Relaxed point defects in CdZn2Sn3N6 (Pna21)

Each is one defect in a periodic cell, named by the atoms that it adds and removes. Nearby atoms may have rearranged, and its site needn't be the most stable one. Unless it was free, the lattice is the bulk crystal's, which may come from another functional.

Sn in place of one N atom (Cd8N47Sn25Zn16, charge +4, atomic moments summing to 0.7 μB), loosely relaxed in r2SCAN+rVV10:
96
Lattice="0 6.8504 -5.5429 0 6.8504 5.5429 17.7362 0 0" pbc="T T T"
Sn 1.742 7.785 -3.804
N 0.462 4.292 -3.452
N 9.341 6.003 -3.528
N 3.313 6.096 -3.469
N 6.362 7.647 -3.453
N 12.399 7.585 -3.535
N 3.292 9.348 -3.506
N 6.423 4.206 -3.361
N 15.266 5.972 -3.27
Sn 5.445 5.888 -2.87
Sn 8.432 4.285 -2.806
Sn 14.181 4.263 -2.786
Sn 11.305 6.004 -2.82
Zn 8.37 7.643 -2.782
Zn 14.274 7.7 -2.81
Zn 5.736 9.416 -2.76
Cd 11.29 9.369 -2.811
Sn 2.36 4.396 -2.668
Sn 17.211 5.996 -2.661
Zn 17.037 9.613 -2.633
Cd 3.705 7.799 -1.869
N 17.136 2.754 -0.785
N 5.228 6.125 -0.789
N 14.201 7.814 -0.801
N 8.558 11.127 -0.758
N 5.421 2.462 -0.7
N 14.128 4.167 -0.733
N 8.534 4.285 -0.749
N 11.318 5.993 -0.745
N 8.332 7.657 -0.733
N 5.278 9.256 -0.736
N 14.164 11.049 -0.742
N 11.304 2.535 -0.569
N 2.427 4.313 -0.608
N 17.404 6.01 -0.556
N 11.307 9.395 -0.564
N 17.21 9.46 -0.639
N 2.433 11.164 -0.612
N 2.365 0.917 -0.383
Sn 3.527 2.665 -0.06
N 2.475 7.817 -0.06
Cd 6.47 11.096 -0.07
Zn 3.416 12.843 -0.077
Sn 6.453 0.827 0.012
Sn 12.319 0.82 -0.047
Sn 9.338 2.51 -0.041
Sn 15.194 2.584 -0.011
Zn 0.487 4.257 0.046
Cd 6.442 4.336 -0.022
Zn 12.206 4.279 -0.049
Zn 9.399 5.993 -0.047
Cd 15.158 5.99 -0.047
Sn 6.42 7.654 0.021
Sn 12.298 7.673 -0.036
Sn 9.342 9.359 -0.032
Sn 15.172 9.427 -0.03
Zn 12.231 11.135 -0.047
Zn 0.47 11.179 0.047
Zn 9.406 12.84 -0.043
Cd 15.246 12.835 0.025
Sn 0.438 7.791 0.13
Zn 3.396 5.902 0.161
Sn 3.486 9.639 0.265
N 9.128 2.503 2.013
N 12.282 4.355 1.973
N 9.344 6.021 2.009
N 12.389 7.584 2.018
N 9.14 9.354 2.02
N 15.167 9.426 2.034
N 12.306 11.226 1.972
N 15.256 2.564 2.073
N 0.479 4.166 2.085
N 3.504 5.745 2.145
N 6.327 7.657 2.089
N 6.433 4.288 2.232
N 15.169 5.958 2.194
N 0.294 7.704 2.304
N 3.562 9.682 2.302
Cd 2.621 7.687 2.573
Zn 17.025 9.623 2.644
Sn 14.156 4.242 2.748
Sn 8.452 4.302 2.727
Sn 17.113 5.819 2.655
Sn 11.301 6.002 2.728
Zn 14.267 7.713 2.748
Cd 11.306 9.39 2.728
Sn 5.426 5.959 2.837
Zn 8.34 7.658 2.751
Zn 5.542 9.376 2.83
Sn 2.397 4.188 2.86
Sn 0.355 7.84 4.585
N 17.377 5.95 4.733
N 11.331 5.989 4.801
N 8.359 7.648 4.801
N 14.247 7.794 4.769
N 5.312 6.087 4.893

Sn in place of one Cd atom (Cd7N48Sn25Zn16, charge +2), loosely relaxed in r2SCAN+rVV10:
96
Lattice="0 6.8504 -5.5429 0 6.8504 5.5429 17.7362 0 0" pbc="T T T"
N 12.355 4.387 -3.533
N 3.487 5.895 -3.499
N 9.366 6.022 -3.468
N 12.413 7.605 -3.493
N 0.317 7.728 -3.496
N 9.16 9.39 -3.473
N 6.385 7.691 -3.443
N 15.281 5.98 -3.305
N 6.412 4.299 -3.245
Sn 2.443 4.266 -2.78
Sn 8.408 4.32 -2.794
Sn 14.267 4.263 -2.784
Sn 5.378 6.011 -2.779
Sn 11.348 6.006 -2.782
Sn 17.259 5.958 -2.786
Cd 2.437 7.729 -2.769
Zn 8.349 7.679 -2.752
Zn 14.341 7.717 -2.793
Zn 5.443 9.392 -2.775
Cd 11.351 9.411 -2.765
Zn 17.197 9.437 -2.79
N 14.251 0.962 -0.765
N 14.248 7.804 -0.765
N 5.385 9.288 -0.757
N 5.455 2.57 -0.656
N 17.248 2.596 -0.725
N 14.188 4.17 -0.725
N 2.509 4.279 -0.701
N 8.4 4.278 -0.659
N 11.321 5.996 -0.699
N 17.445 5.965 -0.728
N 8.373 7.673 -0.693
N 17.248 9.441 -0.725
N 14.192 11.019 -0.724
N 2.504 11.12 -0.681
N 8.513 11.149 -0.707
N 5.433 5.99 -0.65
N 2.485 0.87 -0.521
N 11.312 2.573 -0.529
N 2.485 7.706 -0.512
N 11.325 9.406 -0.515
Sn 6.442 0.82 0.023
Sn 12.355 0.845 -0.009
Sn 0.474 0.89 -0.011
Sn 9.366 2.502 0.023
Sn 3.44 2.591 0.025
Sn 15.283 2.581 -0.017
Zn 0.524 4.257 -0.012
Sn 6.421 4.287 -0.005
Zn 12.291 4.301 -0.011
Zn 3.371 5.977 0.016
Zn 9.414 6.029 0.013
Cd 15.285 5.98 -0.016
Sn 0.475 7.735 -0.011
Sn 6.443 7.723 0.03
Sn 12.352 7.682 -0.007
Sn 3.47 9.43 0.018
Sn 9.359 9.388 0.003
Sn 15.281 9.425 -0.019
Zn 0.524 11.104 -0.01
Cd 6.383 11.132 0.024
Zn 12.291 11.148 -0.015
Zn 3.389 12.832 0.009
Cd 15.283 12.832 -0.018
Zn 9.416 12.851 -0.004
N 12.348 4.384 2.013
N 3.485 5.882 2.029
N 0.314 7.726 2.048
N 15.254 2.577 2.062
N 3.559 2.691 2.07
N 0.506 4.249 2.051
N 6.423 4.319 2.094
N 9.365 6.02 2.067
N 12.416 7.598 2.052
N 6.385 7.708 2.106
N 9.17 9.397 2.07
N 15.254 9.427 2.06
N 3.572 9.529 2.081
N 0.504 11.099 2.051
N 15.278 5.978 2.241
Sn 2.44 4.271 2.784
Sn 8.425 4.317 2.781
Sn 14.263 4.262 2.76
Sn 5.365 6.036 2.775
Sn 11.346 6.007 2.769
Sn 17.257 5.957 2.758
Cd 2.436 7.721 2.763
Zn 8.355 7.681 2.778
Zn 14.341 7.717 2.751
Zn 5.463 9.419 2.765
Cd 11.354 9.411 2.757
Zn 17.196 9.437 2.752
N 11.341 6.01 4.848
N 17.448 5.967 4.816
N 5.328 6.117 4.828
N 8.371 7.674 4.841

Sn in place of one Cd atom (Cd7N48Sn25Zn16, charge +1, atomic moments summing to 0.7 μB), relaxed in r2SCAN+rVV10:
96
Lattice="0 6.8504 -5.5429 0 6.8504 5.5429 17.7362 0 0" pbc="T T T"
N 12.358 4.387 -3.529
N 3.482 5.893 -3.503
N 9.371 6.025 -3.475
N 12.42 7.604 -3.491
N 0.315 7.729 -3.491
N 9.166 9.391 -3.472
N 6.385 7.694 -3.447
N 6.41 4.298 -3.258
N 15.283 5.978 -3.299
Sn 2.448 4.265 -2.778
Sn 8.404 4.322 -2.8
Sn 14.265 4.263 -2.779
Sn 5.381 6.011 -2.782
Sn 11.344 6.008 -2.782
Sn 17.262 5.958 -2.781
Cd 2.446 7.727 -2.767
Zn 8.343 7.679 -2.758
Zn 14.341 7.716 -2.789
Zn 5.447 9.392 -2.78
Cd 11.343 9.41 -2.766
Zn 17.199 9.438 -2.786
N 14.253 0.962 -0.76
N 14.251 7.805 -0.761
N 5.386 9.292 -0.764
N 5.45 2.567 -0.675
N 17.243 2.595 -0.72
N 14.187 4.171 -0.72
N 2.498 4.278 -0.698
N 8.413 4.281 -0.669
N 5.421 5.992 -0.656
N 11.328 5.996 -0.699
N 17.439 5.966 -0.722
N 8.377 7.672 -0.701
N 17.244 9.44 -0.72
N 14.193 11.019 -0.719
N 2.496 11.118 -0.681
N 8.526 11.152 -0.709
N 2.476 0.871 -0.519
N 11.315 2.569 -0.525
N 2.48 7.707 -0.51
N 11.329 9.405 -0.515
Sn 6.443 0.824 0.015
Sn 12.353 0.845 -0.007
Sn 0.474 0.89 -0.007
Sn 9.358 2.503 0.02
Sn 3.448 2.592 0.017
Sn 15.282 2.581 -0.013
Zn 0.526 4.257 -0.008
Sn 6.421 4.286 -0.01
Zn 12.283 4.298 -0.01
Zn 3.377 5.975 0.014
Zn 9.411 6.03 0.008
Cd 15.283 5.981 -0.01
Sn 0.478 7.736 -0.007
Sn 6.44 7.718 0.022
Sn 12.35 7.683 -0.005
Sn 3.478 9.431 0.014
Sn 9.355 9.387 0
Sn 15.281 9.425 -0.014
Zn 0.528 11.104 -0.007
Cd 6.39 11.136 0.015
Zn 12.285 11.144 -0.013
Zn 3.392 12.831 0.008
Cd 15.281 12.833 -0.012
Zn 9.415 12.855 -0.009
N 12.354 4.385 2.016
N 3.482 5.882 2.028
N 15.255 2.579 2.066
N 3.555 2.688 2.066
N 0.503 4.249 2.055
N 6.419 4.316 2.102
N 9.37 6.019 2.062
N 12.421 7.598 2.054
N 0.312 7.728 2.051
N 6.383 7.709 2.101
N 9.172 9.396 2.067
N 15.255 9.428 2.065
N 3.566 9.528 2.077
N 0.502 11.099 2.055
N 15.282 5.977 2.247
Sn 2.444 4.269 2.784
Sn 8.419 4.318 2.779
Sn 14.263 4.263 2.765
Sn 5.37 6.035 2.776
Sn 11.342 6.008 2.768
Sn 17.261 5.957 2.763
Cd 2.445 7.72 2.766
Zn 8.349 7.68 2.773
Zn 14.34 7.717 2.754
Zn 5.466 9.418 2.757
Cd 11.343 9.41 2.76
Zn 17.198 9.438 2.756
N 11.35 6.008 4.847
N 17.442 5.968 4.822
N 5.321 6.119 4.832
N 8.378 7.671 4.832

Sn in place of one Zn atom (Cd8N48Sn25Zn15, charge +2), loosely relaxed in r2SCAN+rVV10:
96
Lattice="0 6.8504 -5.5429 0 6.8504 5.5429 17.7362 0 0" pbc="T T T"
N 12.345 4.376 -3.468
N 3.477 5.891 -3.535
N 9.355 6.028 -3.473
N 12.421 7.608 -3.46
N 0.303 7.738 -3.498
N 6.386 7.695 -3.473
N 9.187 9.404 -3.475
N 15.243 9.426 -3.45
N 6.404 4.299 -3.29
N 15.287 5.989 -3.275
Sn 2.466 4.267 -2.786
Sn 8.37 4.317 -2.769
Sn 14.288 4.272 -2.819
Sn 5.374 6.015 -2.777
Sn 11.301 6.017 -2.819
Sn 17.289 5.963 -2.78
Cd 2.468 7.724 -2.785
Zn 8.309 7.693 -2.773
Zn 14.348 7.712 -2.753
Zn 5.459 9.408 -2.787
Zn 17.237 9.445 -2.775
Cd 11.29 9.378 -2.718
N 5.396 2.466 -0.76
N 5.39 9.317 -0.762
N 14.26 0.972 -0.737
N 17.246 2.606 -0.72
N 14.204 4.166 -0.711
N 2.487 4.271 -0.708
N 8.592 4.308 -0.712
N 11.364 6.016 -0.69
N 17.439 5.975 -0.721
N 5.317 6.099 -0.72
N 8.364 7.677 -0.712
N 14.257 7.806 -0.73
N 17.242 9.45 -0.717
N 14.172 11.018 -0.676
N 2.482 11.121 -0.707
N 8.56 11.156 -0.709
N 11.345 12.848 -0.663
N 2.471 0.875 -0.534
N 11.31 2.527 -0.504
N 2.468 7.724 -0.532
N 11.306 9.401 -0.487
Sn 6.384 0.835 -0.008
Sn 12.384 0.793 0.027
Sn 0.502 0.893 -0.009
Sn 9.269 2.516 0.015
Sn 15.335 2.548 0.025
Sn 3.487 2.593 -0.009
Zn 0.556 4.269 -0.01
Cd 6.393 4.297 -0.008
Sn 12.276 4.28 -0.003
Zn 3.4 5.983 -0.016
Zn 9.325 6.036 0.015
Cd 15.344 6.012 0.015
Sn 0.498 7.747 -0.008
Sn 6.387 7.694 -0.007
Sn 12.373 7.739 0.038
Sn 3.483 9.442 -0.009
Sn 9.306 9.384 0.012
Sn 15.309 9.427 0.004
Zn 0.548 11.116 -0.013
Cd 6.386 11.143 0.001
Zn 12.262 11.126 0.021
Zn 3.397 12.832 -0.016
Cd 15.316 12.833 0.004
Zn 9.358 12.862 0.007
N 3.554 2.68 2.048
N 3.476 5.89 2.008
N 0.302 7.735 2.048
N 3.556 9.529 2.048
N 0.5 11.102 2.05
N 0.498 4.253 2.05
N 12.354 4.388 2.056
N 9.366 6.015 2.065
N 12.424 7.577 2.089
N 6.383 7.692 2.07
N 9.168 9.397 2.071
N 15.252 9.421 2.086
N 6.404 4.297 2.241
N 15.28 5.977 2.263
Cd 11.292 9.385 2.727
Sn 2.463 4.268 2.758
Sn 8.364 4.317 2.781
Sn 14.309 4.265 2.823
Sn 5.374 6.011 2.762
Sn 11.284 6.037 2.813
Sn 17.286 5.963 2.767
Cd 2.468 7.724 2.756
Zn 8.305 7.688 2.762
Zn 14.353 7.713 2.78
Zn 5.459 9.407 2.757
Zn 17.23 9.446 2.759
N 17.432 5.978 4.825
N 5.313 6.095 4.82
N 8.363 7.664 4.826

Sn in place of one Zn atom (Cd8N48Sn25Zn15, charge +1, atomic moments summing to 0.7 μB), relaxed in r2SCAN+rVV10:
96
Lattice="0 6.8504 -5.5429 0 6.8504 5.5429 17.7362 0 0" pbc="T T T"
N 12.344 4.38 -3.48
N 3.478 5.89 -3.529
N 9.348 6.027 -3.48
N 12.426 7.612 -3.464
N 0.312 7.735 -3.493
N 6.381 7.695 -3.47
N 9.18 9.399 -3.476
N 15.255 9.428 -3.45
N 6.402 4.298 -3.288
N 15.29 5.989 -3.278
Sn 2.463 4.268 -2.781
Sn 8.374 4.318 -2.771
Sn 14.283 4.27 -2.822
Sn 5.378 6.013 -2.774
Sn 11.301 6.023 -2.823
Sn 17.285 5.962 -2.777
Cd 2.468 7.722 -2.779
Zn 8.313 7.69 -2.774
Zn 14.348 7.716 -2.758
Zn 5.462 9.41 -2.785
Zn 17.235 9.444 -2.774
Cd 11.292 9.378 -2.721
N 5.391 2.465 -0.756
N 5.385 9.317 -0.759
N 14.267 0.973 -0.744
N 17.255 2.603 -0.719
N 14.211 4.167 -0.717
N 2.489 4.271 -0.703
N 8.581 4.305 -0.713
N 11.351 6.026 -0.698
N 17.441 5.974 -0.717
N 5.315 6.101 -0.717
N 8.357 7.677 -0.713
N 14.262 7.808 -0.736
N 17.249 9.45 -0.716
N 14.178 11.021 -0.675
N 2.485 11.121 -0.702
N 8.553 11.155 -0.71
N 11.341 12.846 -0.665
N 2.47 0.874 -0.528
N 11.307 2.521 -0.513
N 2.467 7.723 -0.526
N 11.308 9.406 -0.489
Sn 6.384 0.835 -0.006
Sn 12.384 0.791 0.021
Sn 0.499 0.891 -0.007
Sn 9.276 2.514 0.012
Sn 3.486 2.591 -0.005
Sn 15.334 2.552 0.022
Zn 0.552 4.266 -0.008
Cd 6.398 4.297 -0.006
Sn 12.271 4.286 -0.008
Zn 3.4 5.984 -0.013
Zn 9.329 6.034 0.012
Cd 15.333 6.01 0.014
Sn 0.495 7.746 -0.005
Sn 6.39 7.696 -0.006
Sn 12.373 7.737 0.031
Sn 3.482 9.44 -0.005
Sn 9.311 9.384 0.008
Sn 15.308 9.428 0.001
Zn 0.545 11.114 -0.01
Cd 6.392 11.144 0.002
Zn 12.263 11.131 0.015
Zn 3.398 12.832 -0.013
Cd 15.31 12.835 0.002
Zn 9.363 12.862 0.003
N 3.477 5.889 2.013
N 3.554 2.68 2.052
N 0.504 4.254 2.054
N 12.352 4.386 2.06
N 9.359 6.019 2.061
N 12.425 7.58 2.086
N 0.308 7.734 2.052
N 6.377 7.693 2.072
N 9.163 9.396 2.068
N 15.257 9.422 2.083
N 3.553 9.53 2.052
N 0.504 11.103 2.054
N 6.405 4.297 2.245
N 15.283 5.976 2.263
Cd 11.296 9.388 2.727
Sn 2.464 4.268 2.763
Sn 8.373 4.316 2.778
Sn 14.304 4.262 2.821
Sn 5.377 6.009 2.766
Sn 11.285 6.037 2.81
Sn 17.282 5.962 2.769
Cd 2.467 7.722 2.762
Zn 8.308 7.687 2.761
Zn 14.349 7.715 2.776
Zn 5.461 9.408 2.76
Zn 17.223 9.445 2.761
N 17.437 5.975 4.827
N 5.309 6.095 4.823
N 8.353 7.664 4.825

Zn in place of one Sn atom (Cd16N96Sn47Zn33, charge -2), relaxed in r2SCAN+rVV10:
192
Lattice="0 6.8504 -11.0858 0 6.8504 11.0858 17.7362 0 0" pbc="T T T"
N 3.48 5.889 -9.073
N 9.376 6.023 -9.035
N 12.426 7.589 -9.029
N 0.299 7.731 -9.024
N 6.397 7.722 -9.035
N 15.284 5.97 -8.827
Sn 5.416 6.072 -8.378
Zn 8.279 7.695 -8.369
Sn 11.318 6.004 -8.328
Sn 17.269 5.953 -8.319
Cd 2.474 7.717 -8.332
Zn 14.335 7.71 -8.325
N 14.182 4.167 -6.252
N 2.479 4.267 -6.251
N 8.565 4.309 -6.276
N 17.427 5.972 -6.256
N 5.304 6.104 -6.285
N 8.371 7.679 -6.264
N 14.252 7.809 -6.293
N 5.384 9.33 -6.304
N 17.229 9.449 -6.253
N 11.358 6.002 -6.243
N 2.453 7.73 -6.062
N 11.321 9.402 -6.066
Zn 0.54 4.259 -5.552
Cd 6.4 4.302 -5.581
Zn 12.258 4.283 -5.552
Zn 3.408 5.983 -5.566
Zn 9.396 6.019 -5.559
Sn 6.402 7.692 -5.582
Sn 3.488 9.445 -5.551
Sn 9.329 9.386 -5.559
Cd 15.277 5.979 -5.547
Sn 0.477 7.744 -5.547
Sn 12.342 7.69 -5.548
Sn 15.275 9.428 -5.547
N 9.174 2.552 -3.502
N 15.247 2.58 -3.467
N 3.551 2.677 -3.503
N 0.504 4.25 -3.485
N 12.348 4.381 -3.521
N 3.481 5.885 -3.529
N 9.371 6.023 -3.489
N 12.423 7.594 -3.487
N 0.305 7.729 -3.486
N 6.379 7.703 -3.49
N 9.175 9.404 -3.497
N 15.25 9.433 -3.467
N 3.551 9.533 -3.49
N 0.507 11.107 -3.485
N 12.35 11.239 -3.522
N 6.413 4.302 -3.326
N 15.284 5.97 -3.288
N 6.409 11.181 -3.305
Cd 11.305 2.553 -2.758
Zn 17.204 2.591 -2.777
Sn 2.469 4.26 -2.77
Sn 8.385 4.314 -2.773
Sn 14.249 4.262 -2.768
Sn 5.396 6.012 -2.787
Sn 11.321 6.005 -2.781
Sn 17.27 5.953 -2.775
Cd 2.471 7.72 -2.783
Zn 8.327 7.69 -2.795
Zn 14.338 7.711 -2.78
Zn 5.48 9.436 -2.793
Cd 11.315 9.407 -2.783
Zn 17.208 9.446 -2.78
Sn 2.477 11.137 -2.783
Sn 14.25 11.116 -2.768
Sn 8.384 11.179 -2.783
Zn 5.479 2.549 -2.748
N 5.412 2.419 -0.776
N 14.254 7.809 -0.75
N 5.402 9.332 -0.761
N 8.349 0.804 -0.726
N 14.243 0.961 -0.747
N 17.222 2.598 -0.711
N 2.48 4.249 -0.695
N 14.18 4.171 -0.708
N 8.569 4.303 -0.72
N 11.359 6.005 -0.701
N 17.429 5.975 -0.714
N 5.325 6.097 -0.726
N 8.37 7.674 -0.725
N 17.233 9.446 -0.712
N 14.184 11.017 -0.709
N 2.473 11.116 -0.703
N 8.571 11.153 -0.729
N 11.358 12.846 -0.695
N 17.416 12.825 -0.709
N 5.306 13.001 -0.688
N 2.441 0.875 -0.519
N 11.307 2.556 -0.506
N 2.464 7.724 -0.524
N 11.322 9.397 -0.524
Zn 6.423 0.844 0.002
Sn 12.329 0.844 -0.005
Sn 0.475 0.897 0.001
Sn 9.281 2.476 -0.025
Sn 3.556 2.553 -0.024
Sn 15.271 2.576 -0.006
Cd 6.392 4.216 -0.032
Zn 0.543 4.255 -0.013
Zn 12.253 4.278 -0.007
Zn 3.407 5.968 -0.029
Zn 9.398 6.007 -0.016
Cd 15.28 5.979 -0.004
Sn 0.486 7.745 -0.008
Sn 6.407 7.696 -0.029
Sn 12.346 7.689 -0.005
Sn 3.497 9.446 -0.018
Sn 9.331 9.387 -0.017
Sn 15.28 9.428 -0.008
Zn 0.539 11.114 -0.009
Zn 12.26 11.136 -0.009
Cd 6.402 11.233 -0.025
Zn 3.448 12.846 -0.028
Cd 15.268 12.836 -0.002
Zn 9.351 12.911 -0.033
N 3.547 2.674 2.048
N 12.355 4.389 2.023
N 3.481 5.889 2.004
N 9.175 9.399 2.043
N 3.551 9.524 2.043
N 12.353 11.231 2.022
N 9.189 2.553 2.05
N 15.247 2.582 2.077
N 0.496 4.253 2.056
N 9.373 6.028 2.052
N 12.424 7.596 2.055
N 0.305 7.731 2.053
N 6.384 7.699 2.05
N 15.251 9.43 2.075
N 0.505 11.1 2.06
N 6.41 4.302 2.239
N 6.407 11.154 2.244
N 15.284 5.974 2.256
Zn 5.491 2.527 2.723
Sn 2.466 4.261 2.743
Sn 8.389 4.312 2.747
Sn 5.394 6.012 2.746
Zn 8.329 7.689 2.749
Zn 5.474 9.422 2.74
Sn 8.384 11.178 2.749
Cd 11.314 2.552 2.751
Zn 17.202 2.593 2.763
Sn 14.252 4.265 2.776
Sn 11.323 6.006 2.762
Sn 17.27 5.958 2.767
Cd 2.468 7.717 2.757
Zn 14.336 7.712 2.763
Cd 11.313 9.405 2.761
Zn 17.206 9.443 2.763
Sn 2.476 11.123 2.754
Sn 14.251 11.113 2.774
N 14.182 4.17 4.835
N 2.478 4.27 4.829
N 8.562 4.31 4.811
N 11.356 6.006 4.841
N 17.425 5.975 4.828
N 5.308 6.107 4.799
N 8.365 7.679 4.811
N 14.248 7.809 4.794
N 5.382 9.309 4.767
N 17.229 9.446 4.832
N 2.452 7.726 5.012
N 11.318 9.397 5.019
Zn 0.539 4.263 5.534
Cd 6.403 4.309 5.537
Zn 12.259 4.287 5.535
Zn 3.406 5.984 5.525
Zn 9.395 6.019 5.526
Cd 15.278 5.982 5.542
Sn 0.479 7.743 5.542
Sn 6.404 7.687 5.524
Sn 12.341 7.69 5.547
Sn 3.486 9.439 5.531
Sn 9.327 9.387 5.53
Sn 15.275 9.426 5.539
N 3.499 5.896 7.544
N 9.372 6.026 7.584
N 12.418 7.595 7.604
N 0.306 7.729 7.601
N 6.39 7.704 7.584
N 15.283 5.974 7.799
Sn 11.312 6.006 8.314
Sn 17.267 5.956 8.317
Cd 2.477 7.715 8.317
Zn 14.332 7.711 8.311
Sn 5.399 6.059 8.384
Zn 8.315 7.697 8.356
